Relaxed structures from a DFT study of Sn on Mo's site at the 1/2⟨111⟩ edge dislocation in Mo (Im-3m)

They can include metastable forms and reference structures, such as a clean host or a free molecule. Learned potentials proposed many of the starting structures, and made any amorphous part.

The defect in the dipole's cell (Mo608Sn), relaxed in PBEsol with the first 430 atoms held:
609
Lattice="39.4671 0 0 0.48 30.9928 -2.5555 0 0 7.6665" pbc="T T T"
Mo 0.737 15.525 -1.279
Mo 19.166 15.548 -1.276
Mo 3.352 15.666 -1.283
Mo 16.553 15.688 -1.271
Mo 5.978 15.79 -1.285
Mo 13.926 15.808 -1.269
Mo 8.623 15.868 -1.281
Mo 11.278 15.875 -1.274
Mo 0.596 20.058 -1.292
Mo 3.249 20.169 -1.292
Mo 16.651 20.191 -1.264
Mo 5.921 20.255 -1.288
Mo 8.605 20.305 -1.281
Mo 11.294 20.31 -1.274
Mo 13.979 20.27 -1.267
Mo 3.116 24.606 -1.279
Mo 16.776 24.633 -1.279
Mo 5.853 24.684 -1.278
Mo 8.585 24.732 -1.278
Mo 11.314 24.739 -1.277
Mo 14.043 24.704 -1.277
Mo 39.632 28.833 -1.274
Mo 2.982 28.958 -1.275
Mo 16.897 29.002 -1.282
Mo 5.782 29.067 -1.276
Mo 8.563 29.141 -1.276
Mo 14.105 29.103 -1.283
Mo 11.332 29.156 -1.281
Mo 7.921 9.15 -0.061
Mo 0.536 0.027 -0.001
Mo 17.433 0.123 -0.001
Mo 3.369 0.162 -0.002
Mo 6.193 0.287 -0.003
Mo 14.602 0.259 -0.001
Mo 8.998 0.365 -0.001
Mo 11.792 0.355 -0.001
Mo 26 4.092 0.002
Mo 28.751 4.053 -0.001
Mo 31.499 4.063 -0.003
Mo 34.255 4.121 -0.004
Mo 23.237 4.174 0.003
Mo 37.024 4.211 -0.005
Mo 0.342 4.321 -0.009
Mo 20.457 4.281 0.006
Mo 3.151 4.448 -0.015
Mo 17.654 4.41 0.012
Mo 6.005 4.602 -0.018
Mo 14.806 4.567 0.015
Mo 11.882 4.737 0
Mo 8.942 4.756 -0.001
Mo 26.061 8.509 -0.007
Mo 28.769 8.474 -0.003
Mo 31.477 8.481 0.001
Mo 34.185 8.527 0.005
Mo 23.36 8.578 -0.009
Mo 36.887 8.604 0.007
Mo 20.668 8.673 -0.008
Mo 39.581 8.703 0.005
Mo 2.783 8.817 0
Mo 17.996 8.785 -0.003
Mo 15.368 8.926 0.015
Mo 5.402 8.957 -0.021
Mo 10.372 9.237 0.008
Mo 28.786 12.909 -0.006
Mo 31.459 12.915 0.003
Mo 26.12 12.958 -0.013
Mo 34.122 12.977 0.009
Mo 23.472 13.054 -0.015
Mo 36.768 13.08 0.011
Mo 20.845 13.179 -0.012
Mo 39.395 13.207 0.009
Mo 2.541 13.349 0.006
Mo 18.233 13.32 -0.008
Mo 5.145 13.5 0.004
Mo 15.631 13.474 -0.004
Mo 7.76 13.626 0.002
Mo 13.021 13.609 -0.001
Mo 10.391 13.67 0
Mo 39.271 17.75 -0.011
Mo 2.426 17.883 -0.013
Mo 18.353 17.864 0.012
Mo 5.066 17.995 -0.012
Mo 15.719 17.981 0.014
Mo 7.724 18.072 -0.007
Mo 10.396 18.096 0.002
Mo 13.065 18.064 0.01
Mo 2.286 22.367 -0.008
Mo 15.813 22.448 0.007
Mo 4.986 22.452 -0.007
Mo 7.693 22.509 -0.004
Mo 10.401 22.529 0.001
Mo 13.109 22.507 0.004
Mo 2.124 26.756 0.004
Mo 4.898 26.854 0.002
Mo 7.657 26.924 0.001
Mo 10.407 26.95 0
Mo 13.156 26.926 -0.003
Mo 15.914 26.857 -0.004
Mo 38.594 30.931 -0.001
Mo 12.836 9.119 0.058
Mo 4.847 6.682 1.25
Mo 7.726 6.818 1.226
Mo 22.242 2.038 1.281
Mo 36.157 2.006 1.274
Mo 38.969 2.127 1.272
Mo 19.421 2.17 1.283
Mo 2.33 2.26 1.269
Mo 16.58 2.319 1.285
Mo 5.179 2.408 1.269
Mo 8.033 2.543 1.271
Mo 13.721 2.477 1.281
Mo 10.875 2.571 1.279
Mo 25.12 6.316 1.276
Mo 27.85 6.268 1.276
Mo 30.578 6.262 1.276
Mo 33.309 6.298 1.277
Mo 22.385 6.396 1.278
Mo 36.044 6.367 1.277
Mo 19.643 6.496 1.283
Mo 38.785 6.46 1.275
Mo 2.066 6.567 1.267
Mo 16.886 6.612 1.296
Mo 14.068 6.742 1.31
Mo 11.056 6.852 1.3
Mo 27.882 10.699 1.27
Mo 30.571 10.69 1.277
Mo 33.258 10.725 1.284
Mo 22.534 10.842 1.262
Mo 25.2 10.752 1.264
Mo 35.934 10.801 1.29
Mo 38.594 10.906 1.29
Mo 1.764 11.03 1.288
Mo 19.887 10.957 1.265
Mo 17.268 11.093 1.27
Mo 4.369 11.178 1.281
Mo 14.681 11.264 1.281
Mo 6.945 11.353 1.271
Mo 12.107 11.42 1.286
Mo 9.524 11.462 1.274
Mo 35.846 15.293 1.283
Mo 22.646 15.356 1.27
Mo 38.463 15.43 1.279
Mo 20.036 15.499 1.276
Mo 1.608 15.573 1.275
Mo 17.425 15.642 1.284
Mo 4.225 15.71 1.271
Mo 6.857 15.822 1.271
Mo 14.804 15.772 1.287
Mo 9.509 15.879 1.276
Mo 12.163 15.86 1.284
Mo 1.477 20.097 1.264
Mo 4.138 20.201 1.263
Mo 14.872 20.248 1.29
Mo 17.538 20.157 1.291
Mo 6.814 20.276 1.27
Mo 9.502 20.311 1.276
Mo 12.19 20.302 1.284
Mo 1.288 24.542 1.279
Mo 4.029 24.635 1.277
Mo 17.689 24.604 1.276
Mo 6.765 24.704 1.276
Mo 9.495 24.739 1.278
Mo 12.223 24.732 1.278
Mo 14.953 24.684 1.278
Mo 1.106 28.876 1.282
Mo 3.917 28.997 1.28
Mo 17.833 28.961 1.272
Mo 6.712 29.097 1.28
Mo 12.255 29.145 1.275
Mo 15.033 29.074 1.272
Mo 9.486 29.154 1.278
Mo 37.95 4.246 2.55
Mo 1.275 4.361 2.545
Mo 4.096 4.495 2.539
Mo 6.971 4.659 2.537
Mo 26.964 8.493 2.55
Mo 21.564 8.639 2.547
Mo 24.26 8.552 2.547
Mo 6.254 9.014 2.521
Mo 8.748 9.203 2.507
Mo 27.007 12.936 2.544
Mo 24.353 13.019 2.54
Mo 21.718 13.135 2.542
Mo 19.102 13.271 2.546
Mo 0.676 17.796 2.544
Mo 3.303 17.923 2.542
Mo 5.95 18.025 2.544
Mo 0.491 22.3 2.548
Mo 3.185 22.398 2.547
Mo 5.887 22.475 2.549
Mo 1.48 0.072 2.554
Mo 18.378 0.075 2.554
Mo 4.312 0.206 2.554
Mo 15.544 0.216 2.554
Mo 7.13 0.321 2.553
Mo 12.727 0.331 2.556
Mo 9.93 0.373 2.554
Mo 24.16 4.143 2.558
Mo 26.917 4.074 2.557
Mo 29.666 4.051 2.554
Mo 32.417 4.078 2.552
Mo 35.176 4.148 2.552
Mo 21.386 4.243 2.561
Mo 18.592 4.365 2.566
Mo 15.761 4.51 2.57
Mo 12.871 4.684 2.567
Mo 9.923 4.78 2.555
Mo 29.671 8.472 2.554
Mo 32.38 8.492 2.558
Mo 35.087 8.55 2.561
Mo 37.787 8.635 2.562
Mo 1.008 8.739 2.56
Mo 18.882 8.746 2.551
Mo 3.665 8.86 2.552
Mo 16.235 8.876 2.562
Mo 13.665 9.045 2.599
Mo 11.18 9.222 2.593
Mo 29.677 12.905 2.552
Mo 32.348 12.93 2.561
Mo 35.006 13.008 2.566
Mo 37.646 13.12 2.566
Mo 0.801 13.253 2.564
Mo 3.409 13.399 2.561
Mo 16.498 13.422 2.551
Mo 6.015 13.547 2.559
Mo 13.892 13.569 2.553
Mo 8.635 13.652 2.557
Mo 11.269 13.661 2.556
Mo 19.227 17.82 2.566
Mo 16.6 17.945 2.569
Mo 13.952 18.041 2.567
Mo 8.614 18.086 2.55
Mo 11.287 18.092 2.56
Mo 16.712 22.421 2.562
Mo 8.596 22.52 2.553
Mo 11.304 22.526 2.557
Mo 14.012 22.491 2.56
Mo 39.732 26.682 2.562
Mo 3.05 26.791 2.558
Mo 16.837 26.826 2.55
Mo 5.819 26.882 2.557
Mo 8.574 26.938 2.556
Mo 11.323 26.948 2.554
Mo 14.074 26.907 2.552
Mo 39.539 30.976 2.555
Mo 37.092 2.045 3.829
Mo 20.364 2.124 3.837
Mo 0.443 2.17 3.827
Mo 3.277 2.308 3.824
Mo 17.53 2.267 3.84
Mo 14.674 2.425 3.839
Mo 6.132 2.458 3.825
Mo 8.98 2.568 3.826
Mo 11.822 2.555 3.837
Mo 26.031 6.296 3.831
Mo 28.759 6.262 3.831
Mo 31.488 6.269 3.831
Mo 34.22 6.318 3.832
Mo 23.297 6.366 3.832
Mo 36.957 6.397 3.832
Mo 0.233 6.494 3.828
Mo 20.558 6.461 3.835
Mo 2.987 6.605 3.816
Mo 17.809 6.572 3.845
Mo 5.788 6.724 3.801
Mo 8.73 6.847 3.791
Mo 26.093 10.73 3.821
Mo 28.778 10.691 3.827
Mo 31.467 10.697 3.834
Mo 34.152 10.747 3.842
Mo 23.421 10.809 3.817
Mo 36.823 10.834 3.845
Mo 20.767 10.916 3.819
Mo 39.476 10.945 3.845
Mo 18.138 11.045 3.824
Mo 2.636 11.076 3.842
Mo 5.231 11.236 3.833
Mo 15.54 11.203 3.832
Mo 7.805 11.399 3.826
Mo 12.967 11.376 3.841
Mo 10.387 11.468 3.835
Mo 36.719 15.337 3.837
Mo 20.905 15.451 3.829
Mo 39.334 15.478 3.833
Mo 2.48 15.62 3.828
Mo 18.296 15.595 3.837
Mo 15.679 15.732 3.841
Mo 5.101 15.752 3.825
Mo 7.739 15.848 3.828
Mo 13.045 15.837 3.841
Mo 10.394 15.881 3.835
Mo 39.184 20.016 3.82
Mo 2.362 20.134 3.819
Mo 18.423 20.121 3.846
Mo 5.028 20.23 3.821
Mo 15.762 20.221 3.846
Mo 7.709 20.293 3.827
Mo 10.398 20.313 3.834
Mo 13.085 20.288 3.841
Mo 2.202 24.575 3.833
Mo 4.942 24.661 3.832
Mo 7.675 24.72 3.832
Mo 10.405 24.741 3.833
Mo 13.133 24.72 3.833
Mo 15.864 24.66 3.832
Mo 2.045 28.918 3.836
Mo 18.771 28.919 3.827
Mo 4.851 29.034 3.835
Mo 15.964 29.04 3.828
Mo 7.638 29.122 3.835
Mo 13.179 29.128 3.829
Mo 10.409 29.159 3.832
Mo 15.018 6.695 3.86
Mo 12.106 6.833 3.881
Mo 19.324 0.027 5.11
Mo 2.425 0.117 5.11
Mo 5.254 0.248 5.109
Mo 16.488 0.17 5.109
Mo 8.065 0.348 5.109
Mo 13.663 0.298 5.111
Mo 10.86 0.369 5.109
Mo 25.081 4.116 5.113
Mo 27.834 4.061 5.111
Mo 30.582 4.054 5.108
Mo 33.335 4.097 5.107
Mo 22.313 4.207 5.115
Mo 36.099 4.179 5.106
Mo 19.526 4.322 5.119
Mo 38.878 4.283 5.103
Mo 2.211 4.403 5.099
Mo 5.047 4.546 5.093
Mo 16.71 4.458 5.126
Mo 13.843 4.626 5.127
Mo 7.948 4.712 5.099
Mo 10.895 4.772 5.108
Mo 25.16 8.528 5.103
Mo 27.866 8.482 5.106
Mo 30.574 8.474 5.11
Mo 33.283 8.508 5.114
Mo 22.462 8.607 5.102
Mo 35.988 8.576 5.117
Mo 19.774 8.708 5.104
Mo 38.685 8.668 5.117
Mo 1.898 8.776 5.114
Mo 17.114 8.829 5.112
Mo 4.54 8.907 5.101
Mo 14.512 8.981 5.139
Mo 7.095 9.082 5.061
Mo 9.574 9.234 5.087
Mo 27.895 12.919 5.101
Mo 30.568 12.907 5.111
Mo 25.235 12.986 5.096
Mo 33.236 12.951 5.118
Mo 35.888 13.042 5.121
Mo 22.594 13.093 5.096
Mo 19.972 13.224 5.099
Mo 38.521 13.163 5.121
Mo 1.672 13.3 5.119
Mo 4.277 13.45 5.115
Mo 17.365 13.37 5.104
Mo 14.762 13.523 5.107
Mo 6.886 13.59 5.114
Mo 12.146 13.64 5.111
Mo 9.513 13.667 5.112
Mo 38.4 17.703 5.101
Mo 1.55 17.84 5.099
Mo 20.099 17.774 5.12
Mo 17.478 17.906 5.124
Mo 4.184 17.96 5.098
Mo 14.837 18.013 5.123
Mo 6.836 18.051 5.101
Mo 9.504 18.094 5.109
Mo 12.177 18.081 5.118
Mo 1.388 22.334 5.103
Mo 4.085 22.426 5.103
Mo 17.611 22.392 5.118
Mo 6.79 22.494 5.105
Mo 9.499 22.527 5.11
Mo 12.207 22.519 5.113
Mo 14.913 22.471 5.117
Mo 1.196 26.72 5.116
Mo 3.974 26.824 5.113
Mo 17.761 26.792 5.105
Mo 6.739 26.905 5.112
Mo 9.491 26.947 5.111
Mo 12.239 26.94 5.108
Mo 14.993 26.884 5.107
Mo 37.65 30.886 5.111
Mo 12.011 9.179 5.168
Mo 6.746 6.771 6.35
Mo 35.223 1.969 6.385
Mo 21.304 2.08 6.392
Mo 38.03 2.085 6.383
Mo 1.385 2.214 6.382
Mo 18.477 2.218 6.394
Mo 4.227 2.357 6.38
Mo 15.628 2.372 6.396
Mo 7.084 2.505 6.384
Mo 12.77 2.521 6.391
Mo 9.927 2.575 6.386
Mo 24.209 6.34 6.387
Mo 26.94 6.28 6.386
Mo 29.668 6.26 6.387
Mo 32.398 6.281 6.387
Mo 35.132 6.341 6.387
Mo 21.472 6.427 6.389
Mo 37.871 6.428 6.387
Mo 1.149 6.53 6.381
Mo 18.727 6.533 6.397
Mo 3.913 6.644 6.367
Mo 15.956 6.653 6.412
Mo 13.098 6.794 6.433
Mo 9.837 6.851 6.375
Mo 26.987 10.712 6.378
Mo 29.674 10.688 6.385
Mo 32.363 10.709 6.392
Mo 24.31 10.779 6.374
Mo 35.044 10.772 6.399
Mo 21.649 10.878 6.373
Mo 37.71 10.868 6.401
Mo 0.888 10.987 6.401
Mo 19.011 11 6.377
Mo 3.505 11.125 6.396
Mo 16.403 11.146 6.383
Mo 6.089 11.297 6.385
Mo 13.826 11.325 6.396
Mo 8.665 11.438 6.381
Mo 11.248 11.452 6.396
Mo 21.775 15.403 6.383
Mo 37.592 15.383 6.391
Mo 29.672 19.519 -1.282
Mo 27.092 19.605 -1.294
Mo 32.258 19.611 -1.269
Mo 24.52 19.782 -1.282
Mo 34.835 19.774 -1.283
Mo 21.924 19.948 -1.27
Mo 37.434 19.926 -1.29
Mo 19.301 20.082 -1.265
Mo 27.936 24.126 -1.349
Mo 25.051 24.292 -1.31
Mo 34.316 24.283 -1.258
Mo 22.26 24.425 -1.29
Mo 37.096 24.398 -1.264
Mo 0.377 24.506 -1.277
Mo 19.515 24.54 -1.282
Mo 28.255 28.443 -1.283
Mo 31.116 28.45 -1.277
Mo 25.415 28.558 -1.278
Mo 33.962 28.564 -1.27
Mo 22.546 28.732 -1.286
Mo 36.808 28.702 -1.27
Mo 19.712 28.874 -1.284
Mo 31.442 24.157 -1.232
Mo 30.231 26.307 -0.054
Mo 28.801 17.333 -0.004
Mo 31.435 17.35 -0.005
Mo 26.173 17.418 -0.003
Mo 34.055 17.46 -0.007
Mo 23.566 17.566 0.002
Mo 36.662 17.605 -0.008
Mo 20.965 17.725 0.007
Mo 28.846 21.749 -0.034
Mo 31.313 21.795 0.036
Mo 26.363 21.925 -0.043
Mo 33.811 21.993 0.017
Mo 23.814 22.109 -0.01
Mo 36.406 22.144 -0.001
Mo 21.18 22.254 0.006
Mo 39.066 22.261 -0.008
Mo 18.505 22.36 0.006
Mo 27.223 26.288 -0.004
Mo 33.149 26.373 0.018
Mo 24.308 26.489 -0.019
Mo 35.996 26.517 0.015
Mo 21.485 26.632 -0.009
Mo 38.805 26.643 0.008
Mo 18.686 26.757 -0.007
Mo 30.148 30.63 0.001
Mo 27.351 30.665 0.001
Mo 32.949 30.69 0.001
Mo 24.53 30.78 0.002
Mo 35.77 30.806 0
Mo 21.697 30.923 0
Mo 25.955 24.235 1.24
Mo 25.043 1.922 1.281
Mo 27.821 1.856 1.281
Mo 30.587 1.852 1.276
Mo 33.366 1.911 1.276
Mo 27.91 15.135 1.269
Mo 30.565 15.12 1.277
Mo 25.266 15.222 1.266
Mo 33.216 15.181 1.282
Mo 30.541 19.537 1.285
Mo 27.948 19.563 1.258
Mo 25.371 19.709 1.269
Mo 33.121 19.652 1.282
Mo 35.699 19.827 1.27
Mo 22.791 19.896 1.282
Mo 20.179 20.04 1.289
Mo 38.308 19.972 1.264
Sn 29.168 24.142 1.293
Mo 32.458 24.189 1.324
Mo 35.239 24.324 1.301
Mo 23.194 24.385 1.26
Mo 38.015 24.435 1.283
Mo 20.425 24.504 1.272
Mo 29.21 28.443 1.28
Mo 26.354 28.521 1.269
Mo 32.062 28.479 1.291
Mo 34.912 28.611 1.286
Mo 23.499 28.677 1.271
Mo 37.753 28.747 1.284
Mo 20.654 28.828 1.271
Mo 34.926 17.505 2.549
Mo 37.529 17.655 2.547
Mo 27.188 21.845 2.506
Mo 24.676 22.055 2.542
Mo 37.289 22.186 2.55
Mo 25.264 26.429 2.542
Mo 22.422 26.587 2.543
Mo 19.616 26.719 2.548
Mo 29.679 17.327 2.55
Mo 27.047 17.38 2.552
Mo 32.312 17.377 2.551
Mo 24.436 17.517 2.557
Mo 21.833 17.672 2.561
Mo 29.668 21.736 2.556
Mo 32.136 21.866 2.597
Mo 34.665 22.046 2.567
Mo 22.066 22.211 2.557
Mo 19.401 22.327 2.562
Mo 28.17 26.335 2.62
Mo 31.185 26.254 2.563
Mo 34.106 26.426 2.578
Mo 36.934 26.56 2.566
Mo 28.284 30.643 2.557
Mo 31.079 30.641 2.557
Mo 25.476 30.736 2.556
Mo 33.89 30.725 2.555
Mo 36.712 30.847 2.555
Mo 22.642 30.876 2.557
Mo 28.742 1.846 3.834
Mo 25.969 1.896 3.837
Mo 31.512 1.864 3.83
Mo 34.293 1.939 3.832
Mo 23.179 1.996 3.836
Mo 28.794 15.122 3.827
Mo 31.45 15.133 3.834
Mo 26.145 15.187 3.82
Mo 34.094 15.214 3.839
Mo 23.516 15.305 3.823
Mo 28.816 19.529 3.825
Mo 31.398 19.566 3.84
Mo 26.235 19.664 3.817
Mo 33.974 19.717 3.833
Mo 23.656 19.841 3.836
Mo 36.565 19.879 3.823
Mo 21.054 19.996 3.844
Mo 26.963 24.196 3.795
Mo 24.113 24.342 3.819
Mo 36.178 24.359 3.849
Mo 21.344 24.467 3.822
Mo 38.927 24.472 3.837
Mo 18.599 24.573 3.831
Mo 30.164 28.428 3.844
Mo 27.302 28.482 3.839
Mo 33.001 28.507 3.836
Mo 24.451 28.625 3.828
Mo 35.863 28.658 3.842
Mo 21.6 28.78 3.826
Mo 38.694 28.791 3.838
Mo 30.451 24.107 3.912
Mo 33.371 24.239 3.872
Mo 27.92 17.35 5.106
Mo 30.56 17.33 5.107
Mo 33.185 17.415 5.105
Mo 25.302 17.464 5.11
Mo 22.701 17.622 5.115
Mo 35.793 17.556 5.104
Mo 28.032 21.793 5.056
Mo 30.474 21.755 5.143
Mo 32.961 21.934 5.14
Mo 25.534 21.998 5.085
Mo 35.531 22.097 5.113
Mo 22.945 22.164 5.111
Mo 38.175 22.224 5.105
Mo 20.293 22.29 5.116
Mo 29.203 26.213 5.116
Mo 32.18 26.314 5.125
Mo 26.23 26.362 5.102
Mo 23.366 26.54 5.099
Mo 35.051 26.473 5.125
Mo 37.872 26.602 5.121
Mo 20.548 26.678 5.102
Mo 29.217 30.627 5.113
Mo 26.41 30.704 5.116
Mo 32.017 30.668 5.109
Mo 23.589 30.826 5.113
Mo 34.827 30.763 5.11
Mo 20.75 30.972 5.11
Mo 29.663 1.846 6.387
Mo 26.895 1.872 6.392
Mo 32.435 1.882 6.387
Mo 24.109 1.96 6.392
Mo 29.679 15.117 6.385
Mo 27.026 15.157 6.379
Mo 32.333 15.154 6.393
Mo 24.39 15.262 6.376
Mo 34.971 15.252 6.394
